Relaxed crystal structures

Pt2SeS (P42/mcm), relaxed in r2SCAN+rVV10:
{"group": "P4_2/mcm", "cell": {"a": 5.033, "c": 6.277}, "sites": [["Pt", "4i", 0.2413, 0.2413, 0], ["S", "2b", 0, 0, 0.25], ["Se", "2d", 0.5, 0.5, 0.25]]}

NiPtS2 (Pmna), relaxed in r2SCANh:
{"group": "Pmna", "cell": {"a": 5.951, "b": 4.796, "c": 4.794}, "sites": [["Pt", "2a", 0, 0, 0], ["Ni", "2c", 0.5, 0.5, 0], ["S", "4g", 0.25, 0.2699, 0.25]]}

NaPtSeS (C2/m), relaxed in r2SCAN+rVV10:
{"group": "C2/m", "cell": {"a": 11.87, "b": 3.681, "c": 7.168, "beta": 97.18}, "sites": [["Pt", "2a", 0, 0, 0], ["Pt", "2d", 0, 0.5, 0.5], ["S", "4i", 0.0646, 0, 0.3313], ["Se", "4i", 0.6399, 0, 0.9712], ["Na", "4i", 0.2078, 0, 0.6912]]}

HgPt2Se2S2 (P2/m), relaxed in r2SCAN+rVV10:
{"group": "P2/m", "cell": {"a": 7.001, "b": 3.585, "c": 7.503, "beta": 122.8}, "sites": [["Pt", "1a", 0, 0, 0], ["Pt", "1e", 0.5, 0.5, 0], ["Hg", "1h", 0.5, 0.5, 0.5], ["S", "2m", 0.3971, 0, 0.1298], ["Se", "2n", 0.0639, 0.5, 0.2599]]}
